Relaxed structures from a DFT study of an O vacancy near the interface of amorphous HfO2 on amorphous SiO2

They can include metastable forms and reference structures, such as a clean host or a free molecule. Learned potentials proposed many of the starting structures, and made any amorphous part.

A reaction's end (HHf40O149Si35, charge +1), relaxed in r2SCAN:
225
Lattice="11 0 0 0 11 0 0 0 24.3671" pbc="T T T"
O 7.022 3.696 0.086
Hf 8.033 7.359 0.144
Si 7.986 2.385 0.191
Hf 3.29 10.758 0.232
O 0.785 8.699 0.524
O 1.188 3.276 0.572
O 7.02 1.265 0.94
Hf 4.332 7.603 0.903
O 9.302 2.816 1.083
Hf 10.6 4.636 1.155
O 6.245 8.02 1.232
O 1.6 0.259 1.286
Hf 10.796 10.337 1.31
O 9.049 8.727 1.391
O 8.715 5.851 1.507
Hf 7.267 10.089 1.476
O 3.975 0.884 1.873
O 3.399 9.266 1.896
O 9.039 0.155 1.974
Hf 2.22 2.107 2.065
O 0.661 5.891 2.291
O 4.199 3.377 2.508
O 3.459 6.701 2.486
Hf 5.67 1.952 2.669
O 5.833 10.779 2.92
O 0.205 1.516 2.956
O 7.384 3.018 2.988
O 0.212 9.125 2.98
Hf 9.257 1.898 3.094
O 9.829 4.142 3.237
Hf 7.901 4.981 3.221
Hf 1.654 7.646 3.217
O 7.555 9.13 3.294
O 1.614 3.527 3.414
Hf 9.35 8.272 3.403
Hf 3.727 10.463 3.501
Hf 3.996 5.065 3.665
O 5.972 5.494 3.666
O 2.568 1.025 3.939
Hf 0.404 5.007 4.334
O 8.356 6.666 4.346
O 8.185 0.594 4.353
O 10.933 7.112 4.413
O 2.748 8.772 4.501
O 5.378 1.665 4.613
O 2.204 6.002 4.614
Hf 6.688 10.092 4.832
Hf 1.129 2.006 4.977
O 10.001 2.329 5.178
O 4.693 10.173 5.225
O 9.287 9.097 5.301
O 3.918 3.889 5.35
O 7.644 4.423 5.461
O 6.154 8.17 5.452
O 4.459 6.319 5.593
O 0.303 0.177 5.653
Hf 6.54 6.215 5.72
O 1.295 3.882 5.829
O 10.19 5.299 6.033
Hf 9.221 0.344 6.054
Hf 4.131 8.378 6.128
Hf 9.845 7.308 6.214
Hf 4.471 2.162 6.297
O 2.449 1.641 6.624
Hf 9.092 3.618 6.566
Hf 2.785 5.166 6.588
O 7.317 10.636 6.689
O 8.075 6.795 7.07
O 0.493 8.064 7.113
O 8.405 1.82 7.158
Hf 0.854 10.114 7.199
O 2.779 9.637 7.388
O 4.885 0.552 7.546
O 5.944 2.84 7.558
O 3.325 6.934 7.649
O 9.84 10.309 7.749
O 5.128 8.813 7.87
O 0.038 3.054 8.009
O 3.432 3.745 7.984
O 1.258 5.561 7.995
O 5.865 5.785 8.037
Hf 6.797 0.93 8.201
Hf 1.86 2.26 8.5
O 8.823 4.244 8.489
O 0.925 0.464 8.685
Hf 1.679 7.467 8.775
Hf 7.82 6.034 8.951
Hf 4.038 10.358 8.98
Hf 5.175 3.909 9.189
Hf 10.855 4.635 9.214
Hf 4.954 7.406 9.222
O 9.83 6.501 9.259
O 3.351 1.302 9.504
O 8.447 1.105 9.642
O 0.438 8.953 9.617
O 6.116 10.45 9.586
O 3.222 8.464 9.691
Hf 10.121 10.788 9.72
O 6.955 7.621 9.762
O 5.961 2.206 10.071
O 6.882 4.616 10.18
O 1.362 3.533 10.308
O 4.15 5.708 10.315
O 1.182 6.251 10.467
Hf 8.006 2.906 10.556
O 9.087 9.273 10.678
O 9.838 3.733 10.896
Hf 10.411 7.668 10.895
Hf 7.068 9.362 11
O 10.86 0.905 11.131
H 4.711 5.735 11.117
O 3.912 10.629 11.237
O 5.154 8.352 11.257
Hf 4.183 1.763 11.374
Hf 2.442 4.966 11.595
Hf 0.214 2.605 11.918
O 8.939 6.647 11.868
Si 4.191 9.323 12.161
O 7.313 10.903 12.164
O 2.388 2.042 12.341
O 7.903 2.425 12.424
O 0.398 7.764 12.56
O 5.438 1.655 12.867
Si 6.991 1.215 13.039
O 1 4.376 13.025
O 3.516 5.831 13.019
O 7.254 8.217 12.982
O 2.93 8.695 12.957
Si 8.385 7.055 13.31
O 5.203 9.752 13.393
Si 1.892 1.485 13.838
O 0.343 1.899 13.787
O 2.107 10.914 13.909
Si 0.073 7.617 14.123
Si 6.15 8.685 14.147
O 7.703 5.859 14.151
O 9.654 4.185 14.29
O 9.465 7.798 14.27
Si 2.328 9.386 14.314
Si 4.34 6.027 14.402
O 5.349 7.315 14.4
Si 0.233 4.607 14.502
O 7.392 0.939 14.579
O 5.1 4.61 14.634
O 0.457 6.183 14.738
O 2.815 2.233 14.905
O 0.948 8.751 14.853
Si 8.396 4.781 15.158
O 7.032 9.402 15.297
O 3.384 9.288 15.53
Si 7.649 10.874 15.748
O 7.239 3.812 15.776
O 3.477 6.278 15.764
O 0.709 3.891 15.858
Si 5.621 3.903 16.005
O 9.207 10.935 16.222
O 4.964 2.445 16.298
Si 3.408 2.009 16.395
O 9.121 5.503 16.403
O 3.083 0.508 16.855
O 0.312 1.438 16.862
Si 3.359 9.937 17.011
O 6.849 0.294 17.078
Si 0.907 2.942 17.153
O 5.072 4.815 17.247
Si 4.206 6.201 17.224
Si 10 0.664 17.447
O 2.511 2.917 17.396
O 5.324 7.348 17.453
O 4.778 9.844 17.69
Si 8.945 5.74 17.985
O 2.368 9.086 17.959
O 9.149 1.818 18.238
O 7.633 6.573 18.25
Si 6.165 10.386 18.205
O 3.094 6.494 18.363
O 0.175 3.464 18.504
O 10.221 6.56 18.511
Si 6.442 7.535 18.612
O 7.01 9.052 18.572
O 10.349 10.567 18.59
O 8.726 4.347 18.76
Si 2.595 7.898 19.049
Si 9.69 3.106 19.075
O 5.947 0.274 19.515
O 1.211 7.634 19.771
Si 10.672 7.241 19.896
O 5.893 7.124 20.082
Si 9.873 10.205 20.102
O 3.645 8.399 20.196
O 9.85 8.597 20.242
O 8.403 10.781 20.437
Si 6.997 0.524 20.699
O 9.661 2.87 20.69
O 7.184 2.111 20.816
O 10.465 6.165 21.099
Si 4.71 7.565 21.096
O 10.906 10.899 21.149
Si 8.345 2.864 21.642
O 3.916 6.292 21.705
O 7.806 4.337 22.021
O 6.318 10.981 22.052
O 5.394 8.498 22.257
Si 0.421 0.334 22.608
O 0.982 1.873 22.594
O 1.035 7.498 22.599
O 5.189 4.233 22.67
Si 10.657 6.58 22.655
O 2.581 4.119 22.785
Si 3.863 5.151 22.872
O 1.726 10.286 22.943
Si 6.118 9.733 23.02
O 8.535 2.054 23.055
Si 6.675 4.636 23.154
O 9.419 7.454 23.151
Si 1.954 2.81 23.514
Si 1.593 8.674 23.518
O 6.76 6.168 23.575
O 10.77 5.34 23.704
O 10.428 0.021 23.816
O 7.494 9.346 23.793
O 3.183 8.622 23.852
O 3.073 1.8 24.127
O 3.919 5.928 24.284
O 5.249 10.257 24.31

A reaction's end (HHf40O149Si35, charge +1), relaxed in r2SCAN:
225
Lattice="11 0 0 0 11 0 0 0 24.3671" pbc="T T T"
O 7.027 3.691 0.084
Hf 8.04 7.355 0.148
Si 7.989 2.377 0.188
Hf 3.312 10.758 0.225
O 1.201 3.275 0.571
O 0.802 8.726 0.572
O 7.017 1.261 0.938
Hf 4.335 7.602 0.898
O 9.302 2.803 1.088
Hf 10.601 4.619 1.153
O 6.247 8.016 1.233
O 1.636 0.266 1.284
O 9.04 8.717 1.407
Hf 10.816 10.388 1.371
O 8.721 5.837 1.504
Hf 7.257 10.074 1.477
O 3.992 0.885 1.869
O 3.429 9.273 1.889
O 9.01 0.14 1.988
Hf 2.242 2.105 2.051
O 0.659 5.871 2.296
O 4.178 3.378 2.51
O 3.446 6.701 2.474
Hf 5.663 1.95 2.668
O 0.166 1.411 2.934
O 5.827 10.776 2.933
O 7.373 3.02 2.984
O 0.205 9.131 3.01
Hf 9.232 1.881 3.101
O 9.819 4.125 3.239
Hf 7.906 4.975 3.212
Hf 1.633 7.632 3.216
O 7.533 9.12 3.305
O 1.54 3.469 3.405
Hf 9.335 8.279 3.41
Hf 3.732 10.451 3.506
O 5.979 5.508 3.639
Hf 4.013 5.085 3.653
O 2.559 1.007 3.917
Hf 0.394 4.979 4.336
O 8.348 6.665 4.346
O 8.163 0.586 4.364
O 10.92 7.097 4.409
O 2.769 8.741 4.489
O 5.375 1.672 4.613
O 2.197 5.969 4.602
Hf 6.668 10.094 4.84
Hf 1.111 1.957 4.957
O 9.991 2.305 5.172
O 3.91 3.879 5.317
O 9.261 9.097 5.316
O 4.674 10.189 5.258
O 7.634 4.421 5.458
O 6.133 8.175 5.471
O 4.469 6.294 5.573
O 0.295 0.144 5.694
Hf 6.541 6.215 5.703
O 1.29 3.841 5.83
O 10.182 5.285 6.033
Hf 9.213 0.322 6.059
Hf 4.121 8.356 6.141
Hf 9.831 7.295 6.209
Hf 4.457 2.185 6.286
O 2.429 1.611 6.598
Hf 9.079 3.605 6.574
Hf 2.777 5.146 6.569
O 7.271 10.647 6.704
O 8.05 6.805 7.059
O 0.468 8.056 7.109
O 8.394 1.81 7.151
Hf 0.841 10.101 7.269
O 2.778 9.649 7.414
O 3.216 6.966 7.528
O 4.816 0.587 7.644
O 5.923 2.832 7.58
O 9.814 10.335 7.775
O 3.425 3.662 7.922
O 10.947 3.069 7.981
O 1.251 5.494 7.994
O 5.84 5.774 8.041
O 5.093 8.708 7.953
Hf 6.797 0.943 8.212
Hf 1.734 2.327 8.405
O 8.789 4.25 8.492
O 0.906 0.515 8.717
H 4.055 1.43 8.753
Hf 1.643 7.404 8.758
Hf 7.792 6.04 8.932
Hf 4.079 10.166 9.011
Hf 5.123 3.974 9.233
Hf 10.811 4.672 9.239
O 9.794 6.523 9.224
Hf 4.897 7.259 9.357
O 3.362 1.319 9.462
O 8.416 1.141 9.644
O 0.434 8.968 9.573
O 6.142 10.43 9.575
O 3.172 8.379 9.711
Hf 10.092 10.815 9.747
O 6.918 7.562 9.838
O 3.905 5.609 10.03
O 5.894 2.212 10.107
O 1.371 3.519 10.246
O 6.863 4.618 10.178
O 1.069 6.241 10.452
Hf 7.992 2.934 10.568
O 9.073 9.278 10.66
O 9.831 3.741 10.892
Hf 10.427 7.679 10.891
Hf 7.069 9.343 11.002
O 10.813 0.928 11.156
O 3.885 10.637 11.229
O 5.113 8.382 11.25
Hf 4.241 1.769 11.444
Hf 2.612 4.97 11.472
Hf 0.25 2.644 11.907
O 8.979 6.659 11.889
O 7.29 10.915 12.144
Si 4.175 9.345 12.185
O 2.397 2.001 12.32
O 7.89 2.441 12.43
O 0.38 7.902 12.557
O 5.453 1.666 12.941
O 1.024 4.372 12.976
O 3.525 5.833 12.984
O 7.258 8.223 12.975
O 2.932 8.701 12.987
Si 7.016 1.214 13.054
Si 8.401 7.072 13.321
O 5.21 9.768 13.393
Si 1.889 1.48 13.828
O 0.348 1.907 13.768
O 2.091 10.909 13.925
Si 0.073 7.655 14.115
Si 6.152 8.688 14.143
O 7.719 5.881 14.166
O 9.665 4.197 14.255
O 9.466 7.831 14.285
Si 2.328 9.389 14.347
Si 0.256 4.617 14.436
Si 4.341 6.028 14.365
O 5.346 7.323 14.381
O 7.452 0.921 14.576
O 5.108 4.616 14.609
O 0.458 6.199 14.664
O 2.826 2.227 14.884
O 0.961 8.744 14.899
Si 8.419 4.781 15.146
O 7.036 9.396 15.298
O 3.401 9.311 15.549
O 3.478 6.284 15.73
O 7.249 3.818 15.756
O 0.718 3.914 15.811
Si 7.665 10.86 15.758
Si 5.63 3.919 15.984
O 4.964 2.465 16.288
O 9.213 10.912 16.259
Si 3.407 2.029 16.383
O 9.156 5.474 16.402
O 0.303 1.464 16.843
O 3.085 0.532 16.866
Si 3.357 9.961 17.03
O 6.833 0.298 17.062
Si 0.898 2.975 17.114
O 5.084 4.841 17.221
Si 4.205 6.219 17.19
O 2.502 2.945 17.368
O 5.313 7.376 17.429
Si 10.012 0.678 17.458
O 4.763 9.866 17.734
Si 8.943 5.744 17.974
O 2.356 9.105 17.964
O 9.148 1.831 18.238
O 7.624 6.583 18.186
Si 6.167 10.399 18.207
O 3.09 6.507 18.33
O 0.16 3.499 18.465
O 10.207 6.573 18.517
Si 6.441 7.546 18.581
O 7.014 9.062 18.557
O 10.387 10.603 18.615
O 8.713 4.364 18.773
Si 2.596 7.902 19.037
Si 9.689 3.126 19.064
O 5.968 0.293 19.516
O 1.22 7.624 19.771
Si 10.678 7.246 19.898
O 5.903 7.126 20.056
Si 9.891 10.218 20.114
O 3.651 8.394 20.183
O 9.866 8.609 20.244
O 8.416 10.788 20.436
Si 7.015 0.534 20.701
O 9.677 2.884 20.682
O 7.2 2.122 20.822
O 10.477 6.172 21.105
Si 4.723 7.564 21.076
O 10.903 10.899 21.188
Si 8.366 2.874 21.641
O 3.935 6.29 21.693
O 7.824 4.344 22.027
O 6.336 10.984 22.052
O 5.406 8.5 22.238
Si 0.423 0.34 22.641
O 0.99 1.876 22.603
O 1.033 7.506 22.633
O 5.201 4.231 22.663
Si 10.662 6.579 22.663
O 2.592 4.122 22.777
Si 3.876 5.152 22.861
Si 6.135 9.728 23.01
O 1.727 10.291 22.967
O 8.552 2.058 23.053
Si 6.685 4.635 23.154
O 9.422 7.45 23.156
Si 1.968 2.814 23.51
O 6.762 6.166 23.581
Si 1.589 8.682 23.552
O 10.772 5.334 23.708
O 7.505 9.335 23.791
O 10.443 0.041 23.864
O 3.187 8.623 23.855
O 3.091 1.808 24.125
O 3.926 5.928 24.275
O 5.268 10.25 24.303

A reaction's end (HHf40O149Si35, charge +1), relaxed in r2SCAN:
225
Lattice="11 0 0 0 11 0 0 0 24.3671" pbc="T T T"
O 7.039 3.697 0.083
Hf 8.039 7.361 0.14
Si 7.999 2.382 0.187
Hf 3.301 10.753 0.239
O 0.795 8.699 0.525
O 1.201 3.279 0.574
O 7.033 1.262 0.936
Hf 4.337 7.596 0.908
O 9.313 2.813 1.086
Hf 10.611 4.633 1.15
O 6.248 8.018 1.23
O 1.607 0.26 1.287
Hf 10.806 10.337 1.311
O 9.053 8.726 1.389
O 8.723 5.851 1.501
Hf 7.271 10.088 1.474
O 3.982 0.879 1.881
O 3.409 9.264 1.898
O 9.044 0.148 1.976
Hf 2.231 2.104 2.067
O 0.668 5.883 2.292
O 4.198 3.371 2.511
O 3.458 6.696 2.49
Hf 5.67 1.947 2.683
O 5.837 10.779 2.927
O 0.204 1.509 2.958
O 7.387 3.017 2.984
O 0.215 9.123 2.981
Hf 9.256 1.893 3.092
O 9.83 4.14 3.235
Hf 7.906 4.977 3.205
Hf 1.656 7.642 3.225
O 7.552 9.123 3.29
O 1.612 3.519 3.419
Hf 9.351 8.274 3.397
Hf 3.729 10.455 3.511
O 5.977 5.491 3.648
Hf 3.999 5.06 3.667
O 2.563 1.014 3.935
Hf 0.403 5 4.332
O 8.355 6.661 4.344
O 8.176 0.593 4.35
O 10.927 7.106 4.407
O 2.754 8.762 4.504
O 5.369 1.675 4.624
O 2.204 5.993 4.621
Hf 6.688 10.085 4.833
Hf 1.122 1.994 4.971
O 9.995 2.325 5.179
O 4.697 10.167 5.234
O 3.904 3.88 5.343
O 9.273 9.097 5.296
O 7.642 4.416 5.454
O 6.16 8.167 5.463
O 0.29 0.168 5.648
O 4.48 6.294 5.592
Hf 6.545 6.209 5.697
O 1.281 3.873 5.838
O 10.189 5.296 6.036
Hf 9.212 0.351 6.052
Hf 4.142 8.357 6.145
Hf 9.824 7.302 6.202
Hf 4.456 2.168 6.315
O 2.437 1.617 6.612
Hf 9.084 3.618 6.564
Hf 2.771 5.152 6.587
O 7.304 10.642 6.695
O 8.057 6.792 7.07
O 0.465 8.052 7.106
O 8.392 1.824 7.157
Hf 0.836 10.097 7.192
O 2.771 9.65 7.385
O 4.878 0.543 7.55
O 3.229 6.975 7.543
O 5.941 2.854 7.579
O 9.821 10.322 7.744
O 3.438 3.678 7.949
O 5.093 8.73 7.93
O 0.029 3.036 8.035
O 1.264 5.528 8.041
O 5.856 5.727 8.052
Hf 6.787 0.934 8.203
Hf 1.851 2.235 8.484
O 8.825 4.25 8.485
O 0.914 0.452 8.669
Hf 1.653 7.451 8.757
Hf 7.819 6.044 8.954
Hf 4.035 10.306 8.952
Hf 5.169 3.984 9.165
Hf 10.837 4.625 9.224
O 9.823 6.501 9.264
Hf 4.882 7.312 9.341
O 3.338 1.278 9.518
O 8.414 1.123 9.647
O 0.418 8.966 9.59
O 6.095 10.457 9.604
O 3.182 8.431 9.706
Hf 10.109 10.803 9.712
O 6.918 7.587 9.799
O 3.921 5.612 10.03
O 5.9 2.249 10.109
O 6.896 4.615 10.176
O 1.445 3.573 10.293
O 1.129 6.317 10.519
Hf 8.003 2.913 10.576
O 9.057 9.281 10.646
O 9.86 3.71 10.894
Hf 10.404 7.701 10.901
H 3.954 3.572 10.995
Hf 7.051 9.341 10.999
O 10.868 0.94 11.092
O 5.121 8.312 11.285
O 3.894 10.57 11.27
Hf 4.216 1.609 11.378
Hf 2.517 5.114 11.459
Hf 0.298 2.631 11.896
O 8.971 6.652 11.895
Si 4.179 9.273 12.21
O 7.325 10.886 12.161
O 2.433 1.98 12.329
O 7.86 2.43 12.436
O 0.351 7.931 12.576
O 5.431 1.575 12.898
O 1.027 4.395 12.966
O 3.498 5.867 12.99
O 7.259 8.212 12.984
O 2.928 8.658 13.019
Si 7.001 1.187 13.051
Si 8.396 7.061 13.329
O 5.209 9.733 13.408
Si 1.913 1.463 13.829
O 0.373 1.902 13.754
O 2.096 10.889 13.922
Si 0.058 7.663 14.133
O 7.713 5.864 14.164
Si 6.161 8.668 14.159
O 9.668 4.19 14.252
O 9.45 7.816 14.309
Si 0.255 4.621 14.433
Si 4.329 6.026 14.371
O 5.356 7.301 14.401
Si 2.326 9.374 14.367
O 7.423 0.915 14.582
O 5.079 4.601 14.599
O 0.456 6.202 14.661
O 2.831 2.208 14.898
O 0.954 8.742 14.923
Si 8.415 4.766 15.142
O 7.04 9.384 15.311
O 3.4 9.307 15.568
O 7.237 3.807 15.741
O 3.466 6.282 15.735
O 0.729 3.915 15.801
Si 7.658 10.856 15.761
Si 5.62 3.912 15.974
O 9.21 10.921 16.245
O 4.963 2.459 16.298
Si 3.407 2.02 16.398
O 9.15 5.453 16.402
O 0.301 1.469 16.834
O 3.082 0.527 16.891
Si 3.356 9.956 17.05
O 6.834 0.29 17.07
Si 0.898 2.978 17.109
O 5.085 4.842 17.209
Si 4.201 6.217 17.192
Si 10.01 0.68 17.447
O 2.5 2.946 17.373
O 5.303 7.379 17.432
O 4.761 9.864 17.756
Si 8.932 5.735 17.972
O 2.354 9.095 17.976
O 9.15 1.829 18.236
O 7.609 6.57 18.173
Si 6.17 10.393 18.218
O 3.089 6.495 18.336
O 0.155 3.506 18.455
O 10.192 6.573 18.509
Si 6.436 7.54 18.581
O 7.016 9.054 18.562
O 10.382 10.596 18.595
O 8.706 4.36 18.778
Si 2.593 7.888 19.044
Si 9.689 3.125 19.063
O 5.98 0.289 19.525
O 1.214 7.602 19.764
Si 10.668 7.24 19.891
O 5.9 7.12 20.056
Si 9.901 10.218 20.101
O 3.643 8.382 20.192
O 9.869 8.611 20.236
O 8.432 10.792 20.442
Si 7.028 0.536 20.707
O 9.688 2.884 20.68
O 7.212 2.124 20.82
O 10.459 6.169 21.098
Si 4.724 7.561 21.082
O 10.935 10.901 21.152
Si 8.377 2.876 21.64
O 3.943 6.287 21.706
O 7.833 4.346 22.024
O 6.347 10.993 22.059
O 5.411 8.508 22.232
Si 0.44 0.335 22.613
O 0.999 1.874 22.6
O 1.043 7.499 22.597
O 5.209 4.227 22.666
Si 10.664 6.582 22.653
O 2.6 4.116 22.785
Si 3.884 5.146 22.871
Si 6.13 9.735 23.013
O 1.743 10.286 22.951
O 8.562 2.063 23.053
Si 6.694 4.635 23.151
O 9.429 7.458 23.154
Si 1.971 2.811 23.518
Si 1.605 8.671 23.519
O 6.768 6.169 23.57
O 10.78 5.341 23.702
O 10.44 0.019 23.816
O 7.501 9.342 23.793
O 3.194 8.613 23.855
O 3.086 1.801 24.137
O 3.937 5.92 24.285
O 5.257 10.257 24.301

A reaction's end (HHf40O149Si35, charge +1), relaxed in r2SCAN:
225
Lattice="11 0 0 0 11 0 0 0 24.3671" pbc="T T T"
O 7.037 3.702 0.093
Hf 8.047 7.359 0.139
Si 7.993 2.385 0.194
Hf 3.31 10.754 0.239
O 0.794 8.699 0.505
O 1.203 3.275 0.57
O 7.033 1.266 0.948
Hf 4.344 7.596 0.902
O 9.314 2.82 1.081
Hf 10.622 4.635 1.151
O 6.256 8.016 1.217
O 1.619 0.249 1.284
Hf 10.813 10.329 1.297
O 9.074 8.729 1.373
O 8.73 5.87 1.524
Hf 7.283 10.092 1.46
O 3.994 0.874 1.883
O 3.41 9.255 1.904
O 9.055 0.15 1.954
Hf 2.238 2.096 2.063
O 0.677 5.885 2.291
O 4.215 3.367 2.517
O 3.476 6.694 2.49
Hf 5.681 1.944 2.713
O 0.221 1.508 2.942
O 5.853 10.771 2.925
O 7.398 3.016 2.996
O 0.229 9.111 2.969
Hf 9.274 1.895 3.074
O 9.844 4.136 3.233
Hf 7.918 4.976 3.227
Hf 1.683 7.643 3.235
O 7.568 9.088 3.26
O 1.63 3.517 3.414
Hf 9.375 8.244 3.375
Hf 3.74 10.449 3.513
Hf 4.01 5.054 3.667
O 5.989 5.485 3.672
O 2.58 1.013 3.937
O 8.192 0.577 4.319
Hf 0.417 5 4.328
O 8.377 6.654 4.364
O 10.946 7.104 4.414
O 2.765 8.762 4.521
O 2.218 5.991 4.611
O 5.37 1.679 4.654
Hf 6.716 10.043 4.795
Hf 1.15 2 4.974
O 10.028 2.307 5.161
O 4.732 10.143 5.213
O 3.926 3.888 5.349
O 9.294 9.093 5.273
O 7.661 4.405 5.474
O 6.184 8.147 5.482
O 0.338 0.15 5.637
O 4.475 6.309 5.603
Hf 6.541 6.188 5.725
O 1.296 3.877 5.827
Hf 9.269 0.316 5.986
O 10.2 5.295 6.034
Hf 9.825 7.294 6.206
Hf 4.166 8.371 6.17
Hf 4.453 2.179 6.352
O 2.439 1.623 6.638
Hf 9.123 3.604 6.569
Hf 2.785 5.172 6.584
O 7.365 10.564 6.65
O 8.395 1.798 7.059
O 8.06 6.767 7.085
O 0.463 8.073 7.118
Hf 0.875 10.108 7.207
O 2.804 9.671 7.379
O 4.897 0.5 7.515
O 3.245 6.984 7.573
O 5.929 2.785 7.671
O 9.857 10.371 7.739
O 3.428 3.697 7.933
O 0.031 3.039 8.024
O 1.254 5.539 7.998
O 5.111 8.759 7.966
Hf 6.847 0.867 8.062
O 5.821 5.742 8.069
Hf 1.847 2.253 8.526
O 8.815 4.208 8.495
O 0.981 0.431 8.729
Hf 1.645 7.444 8.779
Hf 7.763 5.991 8.953
Hf 4.033 10.337 8.976
Hf 10.853 4.654 9.224
Hf 5.063 3.927 9.261
O 9.77 6.486 9.258
Hf 4.863 7.311 9.341
O 3.417 1.368 9.53
O 8.406 1.107 9.568
O 0.398 8.955 9.61
O 6.117 10.537 9.617
O 3.163 8.454 9.704
Hf 10.127 10.783 9.718
O 6.904 7.553 9.828
O 3.909 5.612 10.05
H 6.046 1.078 10.239
O 6.847 4.497 10.152
O 5.964 2.079 10.258
O 1.376 3.545 10.309
Hf 8.081 2.897 10.521
O 1.079 6.269 10.463
O 9.054 9.281 10.66
O 9.834 3.808 10.917
Hf 10.387 7.654 10.9
Hf 7.055 9.328 11.01
O 10.744 1.018 11.086
O 5.104 8.379 11.267
O 3.867 10.639 11.251
Hf 4.029 1.766 11.502
Hf 2.583 5.037 11.484
O 8.922 6.662 11.901
Hf 0.193 2.681 11.957
O 7.235 10.916 12.128
Si 4.153 9.343 12.19
O 2.264 1.976 12.399
O 7.889 2.414 12.39
O 0.343 7.863 12.576
O 5.39 1.662 12.903
Si 6.957 1.232 13.024
O 1.008 4.381 13.018
O 3.489 5.883 13.01
O 7.231 8.24 12.987
O 2.897 8.721 12.993
Si 8.362 7.076 13.337
O 5.173 9.773 13.411
O 0.225 1.905 13.814
Si 1.756 1.458 13.909
O 1.967 10.891 13.967
Si 0.035 7.641 14.136
O 7.681 5.883 14.181
Si 6.124 8.705 14.158
O 9.635 4.201 14.261
O 9.429 7.83 14.301
Si 4.315 6.049 14.386
O 5.33 7.335 14.407
Si 2.286 9.379 14.362
Si 0.224 4.62 14.468
O 7.388 0.94 14.552
O 5.069 4.627 14.612
O 0.416 6.196 14.711
O 2.734 2.199 14.929
O 0.935 8.714 14.924
Si 8.383 4.777 15.15
O 7.014 9.418 15.303
O 3.372 9.331 15.553
O 7.213 3.806 15.747
Si 7.632 10.893 15.741
O 0.683 3.915 15.841
O 3.459 6.297 15.757
Si 5.595 3.917 15.978
O 9.185 10.956 16.226
O 4.92 2.465 16.269
Si 3.37 2.025 16.409
O 9.119 5.457 16.413
O 3.067 0.533 16.915
O 0.291 1.467 16.857
Si 3.345 9.961 17.043
O 6.816 0.323 17.059
Si 0.879 2.979 17.142
O 5.067 4.833 17.226
Si 4.199 6.218 17.21
Si 9.984 0.686 17.447
O 2.482 2.954 17.398
O 5.313 7.37 17.438
O 4.764 9.858 17.721
Si 8.929 5.736 17.985
O 2.356 9.096 17.978
O 9.13 1.834 18.242
O 7.622 6.588 18.21
Si 6.162 10.406 18.198
O 3.096 6.502 18.36
O 0.144 3.498 18.492
O 10.204 6.56 18.509
O 7.017 9.072 18.542
Si 6.44 7.557 18.586
O 10.344 10.587 18.585
O 8.696 4.362 18.794
Si 9.671 3.122 19.08
Si 2.592 7.898 19.055
O 5.964 0.289 19.514
O 1.208 7.619 19.769
Si 10.666 7.239 19.89
O 5.9 7.149 20.062
Si 9.882 10.212 20.098
O 3.636 8.397 20.207
O 9.855 8.604 20.232
O 8.415 10.787 20.45
Si 7.008 0.53 20.703
O 9.67 2.869 20.693
O 7.191 2.117 20.825
O 10.463 6.167 21.097
Si 4.72 7.567 21.088
O 10.926 10.898 21.14
Si 8.357 2.864 21.649
O 3.942 6.284 21.698
O 7.825 4.338 22.029
O 6.32 10.982 22.05
O 5.405 8.497 22.253
Si 0.444 0.333 22.598
O 1.007 1.871 22.588
O 1.054 7.494 22.589
O 5.207 4.227 22.671
Si 10.671 6.583 22.651
O 2.599 4.115 22.782
Si 3.881 5.147 22.867
O 1.748 10.285 22.932
Si 6.129 9.731 23.016
O 8.542 2.051 23.06
O 9.435 7.46 23.148
Si 6.69 4.635 23.157
Si 1.973 2.808 23.513
Si 1.612 8.673 23.505
O 6.773 6.168 23.572
O 10.782 5.345 23.704
O 10.451 0.024 23.806
O 7.51 9.347 23.784
O 3.199 8.622 23.854
O 3.088 1.8 24.138
O 3.931 5.925 24.279
O 5.269 10.255 24.313
